Relaxed point defects in LaPZn2N4 (P3121)

Each is one defect in a periodic cell, named by the atoms that it adds and removes. Nearby atoms may have rearranged, and its site needn't be the most stable one. Unless it was free, the lattice is the bulk crystal's, which may come from another functional.

One interstitial N atom (La12N49P12Zn24, charge -1), loosely relaxed in r2SCAN:
97
Lattice="10.2719 0 0 5.136 8.8957 0 0 0 12.6761" pbc="T T T"
La 1.522 2.506 0.033
La 6.666 2.541 0.01
La 9.163 7.022 0.009
N 4.058 2.138 0.776
N 9.226 2.159 0.848
N 6.709 6.495 0.752
N 11.712 6.613 0.809
Zn 9.584 4.118 1.113
Zn 4.402 4.152 1.063
Zn 12.139 8.544 1.1
Zn 6.901 8.437 1.534
N 6.303 4.144 2.046
N 11.475 4.177 2.047
P 4.428 1.234 2.109
P 7.023 5.627 2.099
P 12.142 5.697 2.108
N 8.882 8.617 2.055
N 14.006 8.647 2.054
N 6.069 1.047 2.19
P 9.552 1.259 2.207
N 3.515 5.535 2.177
N 8.663 5.477 2.236
N 0.863 1.039 2.56
Zn 1.941 2.7 3.137
Zn 7.036 2.689 3.128
Zn 4.509 7.147 3.089
Zn 9.656 7.138 3.123
N 3.839 2.045 3.428
N 6.405 6.485 3.386
N 11.542 6.479 3.444
N 8.874 2.064 3.476
La 4.729 4.45 4.187
La 9.898 4.441 4.211
La 12.446 8.892 4.216
La 2.208 0.053 4.325
N 6.38 2.4 5.025
N 11.516 2.455 5.036
N 8.967 6.854 5.027
N 14.102 6.87 4.984
Zn 4.524 1.757 5.342
Zn 9.637 1.756 5.329
Zn 7.074 6.193 5.292
Zn 12.229 6.196 5.343
N 3.51 3.381 6.232
N 8.626 3.391 6.248
N 6.066 7.817 6.244
N 11.222 7.819 6.245
P 1.867 3.225 6.343
P 6.982 3.21 6.327
P 9.583 7.647 6.338
P 4.418 7.651 6.313
N 3.775 0.267 6.422
N 8.882 0.267 6.408
N 6.301 4.719 6.38
N 11.467 4.733 6.446
Zn 1.834 0.342 7.301
Zn 6.971 0.325 7.329
Zn 4.404 4.772 7.315
Zn 9.552 4.769 7.33
N 1.504 2.299 7.647
N 4.019 6.721 7.611
N 6.603 2.301 7.655
N 9.213 6.73 7.656
La 4.066 1.895 8.44
La 9.167 1.901 8.429
La 6.658 6.301 8.392
La 11.763 6.316 8.462
N 7.608 8.745 9.12
N 5.001 4.327 9.22
N 10.141 4.323 9.242
N 12.687 8.765 9.23
Zn 11.65 3.021 9.547
Zn 14.197 7.453 9.499
Zn 6.521 3.038 9.58
Zn 9.104 7.467 9.562
N 10.693 1.294 10.217
P 6.522 8.872 10.328
N 8.197 5.8 10.437
N 5.632 7.491 10.439
N 5.615 1.354 10.482
P 4.014 4.461 10.544
N 13.322 5.8 10.461
P 6.59 0.012 10.564
N 3.049 3.113 10.611
P 9.162 4.458 10.566
N 8.191 3.119 10.66
N 10.752 7.574 10.668
Zn 3.93 1.445 11.539
Zn 6.543 5.813 11.499
Zn 9.196 1.398 11.581
Zn 11.705 5.895 11.604
N 2.303 0.097 11.692
N 7.597 0.155 11.872
N 5.015 4.572 11.855
N 10.133 4.609 11.888
N 1.124 0.268 12.597
La 4.273 7.214 12.624

One interstitial N atom (La12N49P12Zn24, charge -3), loosely relaxed in r2SCAN:
97
Lattice="10.2719 0 0 5.136 8.8957 0 0 0 12.6761" pbc="T T T"
La 6.499 2.411 0.026
La 14.297 7.045 0.012
La 9.223 7.15 0.062
N 5.055 0.345 0.369
N 9.142 2.159 0.79
N 11.82 6.539 0.754
N 6.56 6.595 0.81
N 3.784 2.326 0.888
Zn 11.94 8.541 1.003
Zn 9.5 4.135 1.074
Zn 4.376 4.169 1.129
Zn 6.893 8.551 1.154
P 4.448 1.109 1.905
N 6.287 4.171 2.025
N 14.041 8.629 2.043
P 9.55 1.252 2.109
N 11.419 4.188 2.054
P 6.97 5.674 2.118
P 12.125 5.679 2.112
N 0.916 1.112 2.197
N 8.61 5.492 2.218
N 8.683 8.591 2.241
N 3.49 5.538 2.258
N 6.089 1.115 2.39
Zn 2.032 2.708 3.044
Zn 7.057 2.725 3.136
Zn 4.512 7.148 3.129
Zn 9.591 7.127 3.148
N 3.838 2.011 3.433
N 8.948 2.05 3.433
N 6.372 6.452 3.447
N 11.493 6.494 3.412
La 7.282 0.017 4.141
La 2.178 0.064 4.215
La 4.722 4.394 4.201
La 9.895 4.422 4.193
N 6.39 2.434 5.046
N 11.507 2.438 5.003
N 14.089 6.849 5.022
N 8.946 6.826 5.051
Zn 4.506 1.707 5.298
Zn 9.632 1.746 5.332
Zn 7.053 6.206 5.335
Zn 12.196 6.213 5.318
N 11.192 7.815 6.237
P 6.992 3.217 6.35
P 12.118 3.202 6.327
N 3.492 3.359 6.263
N 8.638 3.379 6.253
P 4.416 7.641 6.336
P 9.549 7.638 6.348
N 6.061 7.808 6.284
N 8.887 0.262 6.414
N 6.319 4.724 6.446
N 11.45 4.719 6.415
N 3.747 0.255 6.455
Zn 6.967 0.329 7.287
Zn 4.409 4.761 7.324
Zn 9.542 4.773 7.326
Zn 1.841 0.316 7.352
N 1.453 2.279 7.64
N 4.028 6.716 7.647
N 6.627 2.293 7.661
N 9.184 6.73 7.676
La 9.171 1.873 8.445
La 11.769 6.329 8.432
La 4.068 1.871 8.475
La 6.618 6.316 8.467
N 5.004 4.324 9.24
N 10.112 4.313 9.234
N 12.719 8.74 9.163
N 7.555 8.757 9.269
Zn 11.636 3.021 9.547
Zn 6.513 3.02 9.577
Zn 9.077 7.458 9.588
Zn 14.21 7.456 9.556
N 5.636 1.316 10.357
N 10.704 1.336 10.407
N 13.298 5.78 10.447
N 8.156 5.781 10.458
P 11.748 8.881 10.493
N 3.039 3.097 10.591
N 8.165 3.105 10.647
P 3.998 4.442 10.551
P 9.128 4.447 10.564
N 5.587 7.532 10.622
N 10.789 7.528 10.568
P 6.525 8.894 10.563
Zn 11.625 5.853 11.535
Zn 3.974 1.271 11.636
Zn 9.078 1.456 11.559
Zn 6.52 5.854 11.596
N 7.654 0.078 11.78
N 2.289 0.15 11.913
N 4.964 4.581 11.882
N 10.127 4.561 11.865
La 1.515 2.57 12.673

One interstitial N atom (La12N49P12Zn24, charge +2, atomic moments summing to 0.7 μB), loosely relaxed in r2SCAN:
97
Lattice="10.2719 0 0 5.136 8.8957 0 0 0 12.6761" pbc="T T T"
N 4.125 1.873 0.79
N 9.122 2.177 0.779
N 6.581 6.603 0.799
N 11.721 6.632 0.793
N 3.49 2.901 0.947
Zn 4.59 4.552 1.098
Zn 6.902 8.566 1.117
Zn 12.102 8.571 1.129
Zn 9.495 4.143 1.151
N 6.324 4.181 2.023
N 11.424 4.214 2.025
N 14.009 8.647 2.021
P 9.537 1.262 2.104
P 6.992 5.706 2.133
P 12.1 5.721 2.119
N 8.863 8.542 2.084
N 6.085 1.038 2.245
N 0.915 1.101 2.157
N 8.623 5.526 2.218
N 3.478 5.607 2.236
P 4.49 1.025 2.35
Zn 1.908 2.691 3.061
Zn 7.085 2.726 3.14
Zn 4.505 7.188 3.128
Zn 9.63 7.079 3.162
N 8.951 2.05 3.429
N 6.368 6.482 3.445
N 11.517 6.502 3.449
N 3.807 1.968 3.452
La 9.896 4.437 4.255
La 4.715 4.463 4.252
La 7.252 8.883 4.281
La 12.482 8.884 4.285
N 6.371 2.42 5.011
N 11.518 2.42 4.997
N 8.93 6.855 5.036
N 14.086 6.868 5.028
Zn 9.637 1.751 5.341
Zn 4.514 1.74 5.367
Zn 7.068 6.179 5.351
Zn 12.2 6.199 5.352
N 3.49 3.378 6.245
P 6.976 3.207 6.333
P 12.115 3.206 6.325
N 8.621 3.376 6.251
P 9.542 7.652 6.345
N 6.058 7.819 6.279
N 11.187 7.823 6.264
N 3.721 0.265 6.421
N 8.872 0.273 6.431
N 6.288 4.712 6.424
N 11.434 4.714 6.422
P 14.685 7.655 6.351
Zn 4.37 4.781 7.342
Zn 9.512 4.776 7.339
Zn 1.812 0.324 7.364
Zn 6.941 0.317 7.357
N 1.461 2.287 7.643
N 6.593 2.283 7.649
N 4.023 6.735 7.663
N 9.162 6.734 7.665
La 4.052 1.899 8.381
La 9.172 1.887 8.423
La 6.616 6.312 8.437
La 11.736 6.321 8.45
N 4.967 4.32 9.24
N 10.114 4.321 9.246
N 7.566 8.793 9.266
N 12.684 8.767 9.258
Zn 6.493 3.039 9.533
Zn 11.647 3.038 9.516
Zn 14.204 7.464 9.539
Zn 9.069 7.467 9.552
N 10.705 1.34 10.454
N 5.594 1.356 10.467
N 8.156 5.798 10.467
N 13.303 5.79 10.502
P 1.411 0.006 10.554
P 6.548 0.002 10.561
N 8.147 3.117 10.639
P 3.985 4.441 10.558
P 9.122 4.46 10.554
N 5.593 7.56 10.638
N 3.015 3.097 10.651
N 10.718 7.564 10.655
Zn 3.854 1.321 11.329
Zn 9.027 1.404 11.497
Zn 6.502 5.894 11.544
Zn 11.637 5.883 11.571
N 2.382 0.14 11.905
N 7.521 0.161 11.895
N 5.023 4.558 11.86
N 10.09 4.597 11.892
La 6.675 2.609 12.61
La 11.543 2.61 12.577
La 14.289 7.156 12.616
La 9.178 6.995 12.667

One interstitial N atom (La12N49P12Zn24, charge -2, atomic moments summing to 0.8 μB), loosely relaxed in r2SCAN:
97
Lattice="10.2719 0 0 5.136 8.8957 0 0 0 12.6761" pbc="T T T"
La 6.543 2.464 0.014
La 14.298 7.03 0
La 9.214 7.12 0.048
N 5.101 0.46 0.391
N 9.134 2.166 0.784
N 6.561 6.595 0.805
N 11.774 6.58 0.769
N 3.76 2.304 0.894
Zn 9.495 4.141 1.081
Zn 4.378 4.16 1.122
Zn 6.902 8.552 1.14
Zn 12.014 8.577 1.054
P 4.43 1.126 1.942
N 6.287 4.166 2.025
N 11.414 4.191 2.039
N 14 8.632 2.023
P 9.531 1.253 2.104
P 6.964 5.677 2.118
P 12.111 5.688 2.109
N 0.895 1.092 2.188
N 3.48 5.533 2.23
N 8.604 5.498 2.217
N 8.697 8.585 2.208
N 6.063 1.075 2.415
Zn 2.008 2.703 3.043
Zn 7.058 2.716 3.136
Zn 4.49 7.142 3.111
Zn 9.597 7.128 3.146
N 3.835 2.012 3.415
N 8.94 2.042 3.434
N 6.359 6.46 3.443
N 11.496 6.49 3.422
La 7.298 0.001 4.199
La 2.169 0.052 4.213
La 4.724 4.401 4.198
La 9.895 4.424 4.198
N 6.386 2.428 5.038
N 11.513 2.433 4.997
N 8.946 6.826 5.045
N 14.088 6.851 5.019
Zn 4.5 1.712 5.293
Zn 9.639 1.746 5.332
Zn 7.054 6.204 5.334
Zn 12.198 6.203 5.327
N 8.638 3.375 6.249
N 11.194 7.812 6.247
P 1.85 3.2 6.323
P 6.993 3.211 6.345
N 3.496 3.361 6.253
P 4.418 7.64 6.338
P 9.549 7.636 6.346
N 6.062 7.806 6.276
N 3.747 0.253 6.44
N 8.887 0.262 6.417
N 6.317 4.718 6.438
N 11.451 4.715 6.418
Zn 1.841 0.312 7.343
Zn 6.969 0.321 7.307
Zn 4.409 4.759 7.325
Zn 9.544 4.767 7.327
N 1.459 2.276 7.636
N 4.028 6.715 7.648
N 6.626 2.287 7.658
N 9.183 6.725 7.673
La 9.179 1.87 8.444
La 11.762 6.32 8.44
La 4.067 1.869 8.453
La 6.624 6.315 8.455
N 5 4.318 9.241
N 10.122 4.306 9.236
N 12.714 8.739 9.181
N 7.559 8.755 9.257
Zn 11.644 3.009 9.547
Zn 6.513 3.016 9.567
Zn 9.078 7.455 9.581
Zn 14.214 7.453 9.556
N 5.627 1.318 10.37
N 10.721 1.33 10.432
N 8.16 5.78 10.459
N 13.301 5.773 10.462
P 11.739 8.881 10.507
N 3.045 3.088 10.611
N 8.166 3.105 10.645
P 4.004 4.436 10.557
P 9.134 4.447 10.561
N 5.597 7.535 10.629
N 10.776 7.532 10.589
P 6.55 8.887 10.562
Zn 9.075 1.442 11.548
Zn 11.625 5.86 11.545
Zn 3.966 1.348 11.605
Zn 6.526 5.855 11.591
N 7.641 0.08 11.797
N 2.347 0.138 11.902
N 4.98 4.571 11.882
N 10.125 4.565 11.871
La 11.752 2.567 12.665

One interstitial La atom (La13N48P12Zn24, charge +3), loosely relaxed in r2SCAN:
97
Lattice="10.2719 0 0 5.136 8.8957 0 0 0 12.6761" pbc="T T T"
N 9.115 2.08 0.725
N 11.673 6.556 0.723
N 6.597 6.572 0.757
N 3.927 2.219 0.995
Zn 4.52 4.177 1.034
Zn 7.001 8.521 1.041
Zn 12.059 8.489 0.997
Zn 9.456 4.106 1.07
N 8.938 8.543 1.809
N 13.905 8.477 1.932
N 6.144 1.039 2.041
P 9.43 1.041 1.956
N 11.347 4.162 2.008
N 0.817 0.913 2.117
P 4.509 1.092 2.079
N 6.307 4.197 2.077
P 7.009 5.706 2.086
P 12.036 5.715 2.056
N 3.43 5.477 2.157
N 8.637 5.503 2.2
Zn 7.079 2.661 3.045
Zn 9.655 7.181 2.986
Zn 10.739 2.6 3.115
Zn 4.474 7.104 3.06
N 8.918 1.872 3.356
La 2.951 3.383 3.372
N 6.442 6.546 3.411
N 11.498 6.474 3.413
N 4.068 1.477 3.594
La 7.308 8.878 4.169
La 12.397 8.87 4.197
La 9.646 4.757 4.44
La 5.282 4.714 4.463
N 11.512 2.418 4.972
N 6.495 2.489 5.028
N 14.122 6.886 4.983
N 8.988 7.021 4.971
Zn 12.272 6.196 5.332
Zn 9.613 1.749 5.391
Zn 4.663 1.755 5.46
Zn 7.243 6.381 5.613
N 3.501 3.474 6.039
N 11.246 7.83 6.238
P 12.13 3.248 6.311
N 8.726 3.352 6.311
P 4.432 7.667 6.326
N 6.08 7.871 6.256
N 8.879 0.262 6.419
P 7.093 3.194 6.392
N 11.44 4.739 6.388
P 9.611 7.723 6.353
N 3.814 0.316 6.524
N 6.48 4.751 6.512
Zn 1.882 0.345 7.335
Zn 6.997 0.322 7.326
Zn 4.359 4.749 7.365
Zn 9.561 4.764 7.432
N 1.566 2.323 7.62
N 4.056 6.724 7.63
N 9.166 6.726 7.595
N 6.638 2.28 7.664
La 11.785 6.339 8.442
La 4.093 1.829 8.521
La 9.226 1.842 8.465
La 6.589 6.342 8.533
N 4.969 4.269 9.213
N 7.57 8.749 9.232
N 12.687 8.759 9.213
N 10.162 4.301 9.251
Zn 11.684 3.03 9.542
Zn 9.088 7.45 9.51
Zn 14.214 7.485 9.542
Zn 6.526 3.023 9.55
N 10.756 1.336 10.442
N 8.172 5.746 10.433
N 5.602 1.32 10.526
P 4.002 4.419 10.544
P 9.142 4.405 10.541
N 13.319 5.768 10.453
P 6.587 8.893 10.545
P 11.706 8.859 10.537
N 8.182 3.062 10.608
N 10.745 7.512 10.589
N 5.609 7.553 10.638
N 3.037 3.087 10.676
Zn 9.077 1.355 11.487
Zn 6.532 5.833 11.548
Zn 11.638 5.791 11.503
Zn 3.937 1.435 11.625
N 7.582 0.061 11.828
N 5.025 4.547 11.836
N 2.425 0.144 11.865
N 10.107 4.522 11.872
La 6.657 2.523 12.614
La 11.711 2.525 12.624
La 4.05 6.977 12.584
La 9.19 6.973 12.566

One interstitial La atom (La13N48P12Zn24, charge +2, atomic moments summing to 0.6 μB), loosely relaxed in r2SCAN:
97
Lattice="10.2719 0 0 5.136 8.8957 0 0 0 12.6761" pbc="T T T"
N 9.097 2.098 0.735
N 6.614 6.586 0.695
N 11.634 6.582 0.713
N 3.973 2.209 0.916
Zn 6.999 8.52 1.031
Zn 12.034 8.516 1.013
Zn 9.464 4.109 1.06
Zn 4.489 4.158 1.061
N 13.869 8.508 1.948
N 8.924 8.576 1.851
P 9.423 1.062 1.965
N 6.342 4.21 2.016
N 11.355 4.167 2.003
P 7.017 5.735 2.031
P 12.024 5.723 2.025
N 0.8 0.887 2.081
P 4.482 1.147 2.087
N 6.124 1.059 2.093
N 3.418 5.515 2.08
N 8.647 5.542 2.146
Zn 4.458 7.099 3.047
Zn 9.668 7.187 2.988
Zn 10.876 2.539 3.095
Zn 7.113 2.682 3.054
N 6.433 6.616 3.315
N 8.966 1.916 3.364
N 11.507 6.471 3.399
N 3.993 1.629 3.561
La 2.944 3.609 3.608
La 7.331 8.877 4.156
La 12.418 8.871 4.199
La 5.463 4.737 4.42
La 9.597 4.682 4.363
N 6.498 2.447 5.049
N 11.507 2.377 5.012
N 14.112 6.877 4.971
N 9.014 7.002 4.96
Zn 12.245 6.198 5.335
Zn 4.656 1.742 5.439
Zn 9.612 1.737 5.394
Zn 7.307 6.339 5.665
N 3.494 3.397 6.163
N 6.086 7.827 6.246
N 11.251 7.815 6.249
N 8.719 3.329 6.325
P 4.434 7.644 6.313
P 9.616 7.708 6.342
N 8.888 0.245 6.423
P 7.087 3.17 6.418
P 12.111 3.209 6.362
N 11.441 4.713 6.392
N 3.807 0.297 6.501
N 6.463 4.713 6.602
Zn 1.869 0.315 7.321
Zn 7.001 0.304 7.331
Zn 4.392 4.736 7.35
Zn 9.559 4.753 7.411
N 4.052 6.707 7.623
N 9.161 6.715 7.586
N 6.641 2.244 7.684
N 1.509 2.286 7.656
La 11.787 6.315 8.436
La 4.071 1.841 8.496
La 9.222 1.83 8.473
La 6.58 6.328 8.542
N 4.969 4.267 9.228
N 10.157 4.296 9.245
N 7.561 8.749 9.226
N 12.696 8.744 9.219
Zn 9.084 7.452 9.498
Zn 14.214 7.469 9.538
Zn 6.516 3.007 9.556
Zn 11.663 3.014 9.573
N 8.177 5.749 10.43
N 5.599 1.312 10.499
N 10.751 1.334 10.467
P 9.142 4.407 10.538
N 13.314 5.767 10.457
P 6.585 8.892 10.545
P 11.706 8.859 10.533
N 8.177 3.068 10.611
P 4 4.418 10.552
N 10.741 7.514 10.576
N 5.605 7.554 10.633
N 3.031 3.087 10.676
Zn 9.068 1.378 11.51
Zn 6.523 5.828 11.525
Zn 11.625 5.81 11.496
Zn 3.946 1.432 11.606
N 7.564 0.073 11.837
N 5.011 4.554 11.848
N 2.437 0.14 11.855
N 10.113 4.522 11.864
La 6.635 2.535 12.624
La 4.04 6.985 12.594
La 9.181 6.983 12.564
La 1.467 2.535 12.651

One interstitial Zn atom (La12N48P12Zn25, charge +2), loosely relaxed in r2SCAN:
97
Lattice="10.2719 0 0 5.136 8.8957 0 0 0 12.6761" pbc="T T T"
N 3.955 2.103 0.737
N 9.132 2.226 0.845
N 6.586 6.563 0.774
N 11.735 6.597 0.772
Zn 9.77 4.282 1.004
Zn 4.315 4.091 1.098
Zn 6.918 8.522 1.076
Zn 12.127 8.545 1.073
P 4.325 1.138 2.021
N 6.267 4.136 1.996
N 11.498 4.187 2.022
N 8.781 8.549 2.001
N 14.029 8.637 1.981
N 5.967 0.959 2.098
N 0.956 1.062 2.144
P 9.599 1.217 2.104
P 6.927 5.69 2.109
P 12.143 5.709 2.102
N 8.578 5.397 2.244
N 3.515 5.542 2.195
Zn 8.09 3.31 2.372
Zn 1.952 2.681 3.08
Zn 9.634 7.131 3.099
Zn 4.509 7.186 3.058
Zn 6.049 2.562 3.231
N 3.865 2.011 3.379
N 6.348 6.46 3.428
N 11.524 6.492 3.424
N 9.024 1.995 3.451
La 7.343 0.045 4.204
La 7.28 8.865 4.233
La 10.009 4.492 4.322
La 4.524 4.644 4.37
N 11.546 2.426 5.002
N 8.939 6.862 4.994
N 14.055 6.925 4.988
N 6.342 2.306 5.093
Zn 7.086 6.153 5.326
Zn 4.438 1.748 5.386
Zn 9.652 1.773 5.372
Zn 12.171 6.279 5.372
N 8.609 3.391 6.218
N 6.053 7.81 6.229
N 11.171 7.852 6.231
P 6.968 3.201 6.337
P 12.118 3.204 6.346
N 3.489 3.378 6.279
P 9.529 7.659 6.322
P 14.683 7.676 6.332
N 3.685 0.256 6.412
N 8.872 0.285 6.424
N 6.264 4.699 6.387
N 11.448 4.725 6.423
Zn 1.796 0.319 7.33
Zn 6.949 0.335 7.319
Zn 4.385 4.763 7.395
Zn 9.491 4.763 7.352
N 1.443 2.284 7.645
N 4.017 6.732 7.626
N 9.161 6.732 7.637
N 6.622 2.299 7.672
La 4.04 1.857 8.441
La 6.617 6.328 8.43
La 11.731 6.333 8.445
La 9.174 1.865 8.451
N 10.098 4.299 9.219
N 7.529 8.761 9.225
N 12.683 8.755 9.22
N 4.989 4.317 9.25
Zn 6.514 3.043 9.532
Zn 11.63 3.022 9.54
Zn 9.064 7.477 9.528
Zn 14.202 7.461 9.532
N 5.59 1.335 10.449
N 10.721 1.332 10.496
P 9.126 4.448 10.539
N 8.164 5.795 10.467
N 13.298 5.78 10.451
P 6.543 8.872 10.543
P 11.704 8.888 10.534
N 3.021 3.088 10.615
P 3.985 4.436 10.551
N 5.584 7.528 10.623
N 10.722 7.56 10.631
N 8.151 3.117 10.658
Zn 3.9 1.371 11.486
Zn 6.492 5.828 11.531
Zn 11.652 5.885 11.531
Zn 9.054 1.451 11.572
N 10.161 4.59 11.819
N 2.401 0.086 11.861
N 7.548 0.14 11.859
N 4.955 4.551 11.887
La 1.495 2.522 12.616
La 6.507 2.502 12.554
La 4.042 6.995 12.625
La 9.178 7.04 12.594

One interstitial P atom (La12N48P13Zn24, charge +5), loosely relaxed in r2SCAN:
97
Lattice="10.2719 0 0 5.136 8.8957 0 0 0 12.6761" pbc="T T T"
N 9.229 2.204 0.718
N 6.606 6.475 0.731
N 11.694 6.606 0.775
N 3.768 2.009 0.877
P 2.634 0.711 0.964
Zn 12.021 8.549 1.034
Zn 4.427 4.199 1.131
Zn 9.493 4.139 1.187
Zn 6.003 7.975 1.756
N 1.297 1.048 1.888
N 14.274 8.613 1.903
N 8.825 8.736 1.94
P 9.536 1.298 1.996
N 11.407 4.184 2.032
N 6.296 4.113 2.056
P 6.972 5.615 2.095
P 12.072 5.703 2.114
N 6.123 1.086 2.16
P 4.548 1.304 2.247
N 3.443 5.504 2.212
N 8.602 5.507 2.23
Zn 7.159 2.701 3.136
Zn 2.034 2.824 3.144
Zn 9.572 7.096 3.1
Zn 4.291 7.042 3.202
N 6.344 6.548 3.342
N 9.097 1.99 3.377
N 11.49 6.527 3.421
N 3.904 2.049 3.51
La 4.786 4.426 4.295
La 9.904 4.456 4.288
La 12.432 8.892 4.317
La 2.199 0.083 4.409
N 6.46 2.399 5.004
N 11.561 2.425 4.981
N 8.919 6.941 4.987
N 14.069 6.858 5.063
Zn 7.064 6.228 5.315
Zn 12.194 6.194 5.344
Zn 9.688 1.746 5.364
Zn 4.595 1.753 5.417
N 8.678 3.378 6.247
N 11.195 7.847 6.244
P 1.879 3.213 6.324
P 7.037 3.219 6.327
N 3.527 3.383 6.257
P 9.553 7.672 6.337
N 6.074 7.853 6.278
N 3.736 0.287 6.447
N 8.866 0.283 6.41
N 6.331 4.724 6.375
N 11.459 4.713 6.416
P 14.696 7.677 6.362
Zn 4.385 4.8 7.347
Zn 1.837 0.319 7.448
Zn 6.955 0.34 7.363
Zn 9.548 4.777 7.353
N 1.472 2.277 7.62
N 6.627 2.314 7.643
N 9.162 6.742 7.638
N 4.06 6.758 7.676
La 4.097 1.912 8.405
La 9.179 1.889 8.429
La 6.633 6.296 8.415
La 11.766 6.349 8.421
N 5.013 4.355 9.24
N 12.7 8.782 9.249
N 10.135 4.341 9.255
Zn 11.664 3.055 9.438
N 7.617 8.834 9.405
Zn 6.534 3.061 9.526
Zn 9.082 7.469 9.532
Zn 14.236 7.508 9.536
N 8.129 5.797 10.444
N 5.646 1.399 10.478
N 10.779 1.399 10.536
P 3.997 4.443 10.524
P 9.106 4.469 10.529
N 13.297 5.787 10.469
P 1.384 0.039 10.603
P 6.572 0.025 10.556
N 3.021 3.11 10.567
N 8.176 3.113 10.644
N 5.594 7.602 10.732
N 10.706 7.609 10.654
Zn 3.95 1.504 11.368
Zn 9.089 1.379 11.519
Zn 6.447 5.833 11.503
Zn 11.579 5.972 11.477
N 7.557 0.148 11.886
N 4.944 4.5 11.888
N 10.045 4.675 11.893
N 2.463 0.263 12.087
La 11.653 2.967 12.436
La 6.689 2.606 12.58
La 9.093 6.936 12.612
La 14.198 6.936 12.569

One interstitial P atom (La12N48P13Zn24, charge +4, atomic moments summing to 0.5 μB), loosely relaxed in r2SCAN:
97
Lattice="10.2719 0 0 5.136 8.8957 0 0 0 12.6761" pbc="T T T"
N 9.229 2.217 0.707
N 6.612 6.488 0.736
N 11.692 6.625 0.797
P 2.621 0.73 0.937
N 3.764 1.998 0.86
Zn 12.035 8.567 1.03
Zn 4.418 4.172 1.147
Zn 9.49 4.156 1.199
Zn 6.004 7.987 1.762
N 1.283 1.063 1.875
N 14.271 8.623 1.887
N 8.799 8.733 1.938
P 9.537 1.307 1.984
N 11.412 4.189 2.006
N 6.134 1.143 2.089
N 6.31 4.133 2.057
P 6.988 5.634 2.106
P 12.08 5.701 2.12
N 3.454 5.519 2.194
N 8.62 5.549 2.244
P 4.549 1.269 2.275
Zn 7.165 2.707 3.126
Zn 2.025 2.842 3.137
Zn 4.287 7.063 3.214
Zn 9.654 7.21 3.214
N 6.346 6.564 3.346
N 9.096 2.007 3.357
N 3.894 2.122 3.475
N 11.519 6.479 3.453
La 4.783 4.422 4.291
La 9.894 4.471 4.282
La 12.362 8.873 4.288
La 2.269 0.069 4.376
N 6.458 2.406 4.991
N 11.558 2.42 4.972
N 8.923 6.844 5.055
N 14.077 6.837 5.068
Zn 9.682 1.709 5.321
Zn 7.051 6.222 5.32
Zn 4.607 1.699 5.364
Zn 12.222 6.169 5.367
N 8.674 3.369 6.246
P 1.876 3.199 6.318
P 7.032 3.213 6.321
N 3.525 3.366 6.259
N 6.074 7.848 6.268
N 11.199 7.809 6.275
N 8.863 0.277 6.412
N 6.323 4.715 6.385
N 11.457 4.699 6.428
P 9.555 7.636 6.367
P 14.696 7.675 6.356
N 3.742 0.258 6.459
Zn 4.385 4.793 7.345
Zn 1.836 0.309 7.426
Zn 6.961 0.326 7.354
Zn 9.545 4.77 7.352
N 1.468 2.263 7.614
N 6.622 2.303 7.635
N 9.171 6.73 7.685
N 4.066 6.755 7.677
La 4.097 1.902 8.384
La 9.178 1.88 8.409
La 6.631 6.301 8.418
La 11.761 6.346 8.43
N 5.011 4.358 9.244
N 12.696 8.777 9.248
N 10.136 4.342 9.261
Zn 11.656 3.045 9.431
N 7.601 8.825 9.389
Zn 6.531 3.058 9.521
Zn 14.234 7.507 9.538
Zn 9.078 7.475 9.558
N 5.646 1.401 10.471
N 10.765 1.398 10.514
P 3.993 4.444 10.526
P 9.104 4.475 10.535
N 8.125 5.801 10.453
N 13.29 5.788 10.479
P 1.38 0.043 10.596
P 6.572 0.028 10.556
N 3.018 3.111 10.558
N 8.173 3.119 10.638
N 5.589 7.604 10.734
N 10.704 7.615 10.672
Zn 3.956 1.515 11.37
Zn 9.08 1.386 11.508
Zn 6.448 5.835 11.512
Zn 11.573 5.983 11.5
N 7.562 0.152 11.879
N 4.938 4.501 11.893
N 10.04 4.683 11.9
N 2.446 0.283 12.051
La 11.644 2.974 12.431
La 6.685 2.618 12.59
La 14.196 6.929 12.575
La 9.098 6.941 12.655
